Relaxed structures: Fmmm Rb2P3(111) on Pa-3 RuSe2(100)

2 cells of Rb2P3(111) on 3 of RuSe2(100), with [10-1] along [011]; the film is strained by +3.7% and −2.0% in the plane and −0.2% along its normal. The learned potential PET-MAD placed the film on the substrate, for up to three pairs of terminations. DFT then relaxed up to 6 Å on each side of the interface, with the rest of the substrate held and the rest of the film rigid, and the same atoms of each slab alone.

The interface (48 P, 32 Rb, 48 Ru and 96 Se atoms), relaxed in r2SCAN+rVV10:
224
Lattice="5.9569 5.9569 0 -11.9137 5.9569 0 0 0 60.48" pbc="T T F"
Se -0.731 0.703 7.276
Se -2.25 3.687 7.273
Se -6.688 6.66 7.276
Se -0.731 6.66 7.276
Se -8.206 9.644 7.273
Se -2.25 9.644 7.273
Ru -0.069 2.888 8.095
Ru -8.867 5.866 8.097
Ru -2.91 5.866 8.097
Ru 3.046 5.866 8.097
Ru -6.026 8.845 8.095
Ru -0.069 8.845 8.095
Se -3.697 2.216 8.606
Se -5.238 5.192 8.607
Se 0.719 5.192 8.607
Se -9.654 8.173 8.606
Se -3.697 8.173 8.606
Se -5.238 11.149 8.607
Se -0.719 2.257 10.242
Se -8.214 5.235 10.242
Se -2.257 5.235 10.242
Se 3.7 5.235 10.242
Se -6.675 8.213 10.242
Se -0.719 8.213 10.242
Ru 0.002 0.006 10.936
Ru -2.975 2.984 10.935
Ru 2.982 2.984 10.935
Ru -5.955 5.963 10.936
Ru 0.002 5.963 10.936
Ru -2.975 8.941 10.935
Se -5.23 3.71 11.652
Se 0.727 3.71 11.652
Se -9.66 6.691 11.653
Se -3.704 6.691 11.653
Se 2.253 6.691 11.653
Se -5.23 9.667 11.652
Se -0.714 0.714 13.207
Se -2.265 3.692 13.207
Se 3.692 3.692 13.207
Se -6.671 6.671 13.207
Se -0.714 6.671 13.207
Se -2.264 9.649 13.207
Ru -5.957 2.978 13.921
Ru 0 2.978 13.921
Ru -8.935 5.957 13.921
Ru -2.978 5.957 13.921
Ru 2.978 5.957 13.921
Ru -5.957 8.935 13.921
Se -3.692 2.265 14.634
Se 2.264 2.265 14.634
Se -5.243 5.243 14.634
Se 0.714 5.243 14.634
Se -3.692 8.221 14.634
Se -5.243 11.2 14.634
Se -0.714 2.265 16.185
Se -8.221 5.243 16.185
Se -2.265 5.243 16.185
Se 3.692 5.243 16.185
Se -6.671 8.221 16.185
Se -0.714 8.221 16.185
Ru 0 0 16.899
Ru -2.978 2.978 16.899
Ru 2.978 2.978 16.899
Ru -5.957 5.957 16.899
Ru 0 5.957 16.899
Ru -2.978 8.935 16.899
Se -5.243 3.692 17.613
Se 0.714 3.692 17.613
Se -9.649 6.671 17.613
Se -3.692 6.671 17.613
Se 2.264 6.671 17.613
Se -5.243 9.649 17.613
Se -0.714 0.714 19.164
Se -2.265 3.692 19.164
Se 3.692 3.692 19.164
Se -6.671 6.671 19.164
Se -0.714 6.671 19.164
Se -2.264 9.649 19.164
Ru -5.957 2.978 19.877
Ru 0 2.978 19.877
Ru -8.935 5.957 19.877
Ru -2.978 5.957 19.877
Ru 2.978 5.957 19.877
Ru -5.957 8.935 19.877
Se -3.692 2.265 20.591
Se 2.264 2.265 20.591
Se -5.243 5.243 20.591
Se 0.714 5.243 20.591
Se -3.692 8.221 20.591
Se -5.243 11.2 20.591
Se -0.714 2.265 22.142
Se -8.221 5.243 22.142
Se -2.265 5.243 22.142
Se 3.692 5.243 22.142
Se -6.671 8.221 22.142
Se -0.714 8.221 22.142
Ru 0 0 22.856
Ru -2.978 2.978 22.856
Ru 2.978 2.978 22.856
Ru -5.957 5.957 22.856
Ru 0 5.957 22.856
Ru -2.978 8.935 22.856
Se -5.243 3.692 23.57
Se 0.714 3.692 23.57
Se -9.649 6.671 23.57
Se -3.692 6.671 23.57
Se 2.264 6.671 23.57
Se -5.243 9.649 23.57
Se -0.72 0.713 25.109
Se -2.251 3.693 25.101
Se 3.683 3.685 25.134
Se -6.681 6.68 25.112
Se -0.717 6.673 25.106
Se -2.259 9.66 25.103
Ru 0.001 2.972 25.831
Ru 2.975 5.946 25.849
Ru -8.938 5.965 25.838
Ru -2.972 5.957 25.818
Ru -5.97 8.941 25.846
Ru -0.001 8.933 25.827
Se -3.701 2.251 26.518
Se -5.235 5.232 26.516
Se 0.726 5.223 26.53
Se -3.701 8.218 26.512
Se -5.243 11.2 26.532
Se -9.644 8.222 26.596
Se -0.73 2.214 28.104
Se -8.206 5.212 28.12
Se -2.242 5.195 28.095
Se -0.721 8.18 28.114
Se 3.696 5.175 28.17
Se -6.682 8.192 28.178
Ru -3.026 2.94 28.662
Ru -5.886 5.903 28.673
Ru 0.037 5.884 28.676
Ru -3.008 8.867 28.664
Ru -5.925 11.842 28.692
Ru -8.969 8.861 28.892
Se -3.735 6.709 29.392
Se 2.234 6.726 29.446
Se -5.165 9.695 29.448
Se -5.207 3.72 29.471
Se 0.705 3.692 29.485
Se -9.682 6.618 29.549
P -8.287 8.833 31.429
Rb -1.373 2.07 31.86
Rb -7.522 4.885 31.856
P -2.21 5.51 32.06
Rb 1.177 5.333 32.212
Rb -4.875 7.977 32.19
P 4.534 4.593 32.435
P -9.874 7.822 32.564
P -1.511 7.433 32.704
P -4.02 4.69 32.859
P 1.135 2.771 34.32
P 3.73 5.375 34.312
P -2.374 8.37 34.468
P -4.943 5.648 34.553
Rb -4.724 11.152 34.925
Rb 1.183 8.088 35.064
Rb -7.568 8 35.154
P 2.037 4.466 35.277
Rb -1.615 5.05 35.333
P -4.136 7.486 35.356
Rb 0.68 2.488 37.857
P -2.824 2.969 37.863
Rb -5.277 5.466 37.857
P -8.781 5.948 37.863
Rb 3.789 5.337 38.045
Rb -2.168 8.315 38.045
P -1.994 4.751 38.727
P -7.951 7.73 38.727
P 1.329 8.074 38.656
P -4.628 11.053 38.656
P -5.582 3.066 40.336
P -11.539 6.045 40.336
P -2.957 5.709 40.4
P -8.914 8.687 40.4
Rb 0.546 5.46 41.017
Rb -5.411 8.438 41.017
P 1.199 1.872 41.198
Rb -2.302 2.354 41.206
P -4.758 4.85 41.198
Rb -8.259 5.333 41.206
P 2.467 6.257 43.822
Rb 0.015 8.754 43.816
P -3.49 9.236 43.822
Rb -5.942 11.733 43.816
Rb -2.834 5.646 44.004
Rb -8.79 8.624 44.004
P 0.663 5.405 44.615
P -5.293 8.383 44.615
P -2.659 2.082 44.686
P -8.616 5.061 44.686
P -0.291 6.354 46.295
P -6.248 9.332 46.295
P -3.622 3.04 46.359
P -9.579 6.018 46.359
Rb -0.12 2.791 46.976
Rb -6.077 5.769 46.976
Rb 2.989 5.642 47.165
P 0.533 8.138 47.157
Rb -2.967 8.62 47.165
P -5.423 11.116 47.157
P 1.838 3.603 49.774
Rb -0.627 6.063 49.753
P -4.119 6.582 49.774
Rb -6.584 9.041 49.753
Rb -3.462 3.024 49.943
Rb -9.419 6.002 49.943
P 0.027 2.779 50.61
P 2.663 5.422 50.597
P -5.93 5.757 50.61
P -3.294 8.401 50.597
P 1.697 6.399 52.265
P -4.26 9.377 52.265
P -0.867 3.713 52.351
P -6.824 6.692 52.351
Rb 5.176 6.133 52.79
Rb -0.781 9.111 52.79
Rb 2.418 3.124 53.105
P -0.075 5.549 53.118
Rb -3.539 6.102 53.105
P -6.032 8.528 53.118

The strained slab of Fmmm Rb2P3(111) alone (48 P and 32 Rb atoms), relaxed in r2SCAN+rVV10:
80
Lattice="5.9569 5.9569 0 -11.9137 5.9569 0 0 0 34.56" pbc="T T F"
P -2.347 5.637 6.649
P -8.304 8.617 6.648
Rb 1.128 5.053 6.699
Rb -4.83 8.028 6.698
Rb -1.619 2.06 7.008
Rb -7.577 5.038 7.009
P 4.431 4.48 7.46
P -4.114 4.768 7.519
P -1.527 7.458 7.459
P -10.071 7.748 7.518
P 0.905 2.74 9.22
P 3.505 5.427 9.179
P -5.052 5.717 9.22
P -2.452 8.405 9.179
Rb -4.906 11.113 9.849
Rb 1.05 8.134 9.85
P 1.671 4.613 9.988
Rb -1.79 5.125 10.032
P -4.287 7.591 9.986
Rb -7.747 8.104 10.032
Rb 0.55 2.552 12.628
P -2.954 3.033 12.634
Rb -5.407 5.53 12.628
P -8.911 6.012 12.634
Rb 3.659 5.401 12.815
Rb -2.298 8.379 12.815
P 1.199 8.138 13.426
P -4.758 11.117 13.426
P -2.124 4.815 13.498
P -8.081 7.794 13.498
P -5.712 3.13 15.107
P -11.669 6.109 15.107
P -3.087 5.773 15.171
P -9.044 8.751 15.171
Rb 0.416 5.524 15.787
Rb -5.541 8.502 15.787
P 1.069 1.936 15.969
Rb -2.432 2.418 15.977
P -4.888 4.914 15.969
Rb -8.389 5.397 15.977
P 2.337 6.321 18.593
Rb -0.115 8.818 18.587
P -3.62 9.3 18.593
Rb -6.072 11.797 18.587
Rb -2.963 5.71 18.774
Rb -8.92 8.688 18.774
P 0.533 5.469 19.385
P -5.423 8.447 19.385
P -2.789 2.146 19.457
P -8.746 5.125 19.457
P -3.752 3.104 21.13
P -9.709 6.082 21.13
P -0.421 6.418 21.066
P -6.378 9.396 21.066
Rb -0.25 2.855 21.746
Rb -6.207 5.833 21.746
Rb 2.859 5.706 21.936
P 0.403 8.202 21.927
Rb -3.097 8.684 21.936
P -5.553 11.18 21.927
P 1.708 3.667 24.545
Rb -0.757 6.127 24.524
P -4.249 6.646 24.545
Rb -6.714 9.105 24.524
Rb -3.592 3.088 24.713
Rb -9.549 6.066 24.713
P -0.103 2.843 25.381
P 2.533 5.486 25.367
P -6.06 5.821 25.381
P -3.424 8.465 25.367
P 1.567 6.463 27.036
P -4.39 9.441 27.036
P -0.997 3.777 27.121
P -6.954 6.756 27.121
Rb 5.046 6.197 27.56
Rb -0.911 9.175 27.56
Rb 2.288 3.188 27.876
P -0.205 5.613 27.889
Rb -3.669 6.166 27.876
P -6.162 8.592 27.889
